Relaxed structures from a DFT study of gaseous GeCl3(NH2); name: aminotrichlorogermane

They can include metastable forms and fragments. An ion may have rearranged or come apart. Learned potentials proposed many of the starting structures.

The neutral form of GeCl3(NH2) (3 Cl, 1 Ge, 2 H and 1 N atoms, singlet), relaxed in ωB97X-D3(BJ):
7
pbc="F F F"
Ge 0.43 0.384 0.077
Cl -0.346 2.246 -0.612
Cl 0.948 0.642 2.113
Cl 2.146 -0.04 -1.086
N -0.7 -1.012 -0.047
H -1.518 -0.951 0.544
H -0.961 -1.267 -0.99

The cation of GeCl3(NH2) (3 Cl, 1 Ge, 2 H and 1 N atoms, charge +1, doublet), relaxed in ωB97X-D3(BJ):
7
pbc="F F F"
Ge 0.596 0.581 0.068
Cl -0.398 2.337 -0.401
Cl 1.03 0.285 2.078
Cl 2.036 -0.051 -1.279
N -0.822 -0.787 -0.135
H -1.813 -0.602 0.049
H -0.629 -1.763 -0.38

The anion of GeCl3(NH2) (3 Cl, 1 Ge, 2 H and 1 N atoms, charge -1, doublet), relaxed in ωB97X-D3(BJ):
7
pbc="F F F"
Ge 0.445 -0.692 -0.017
Cl -1.389 -1.636 0.888
Cl 0.079 -1.243 -2.286
Cl 1.688 -0.315 1.957
N 0.045 1.096 -0.257
H -0.147 1.562 0.62
H -0.721 1.228 -0.905
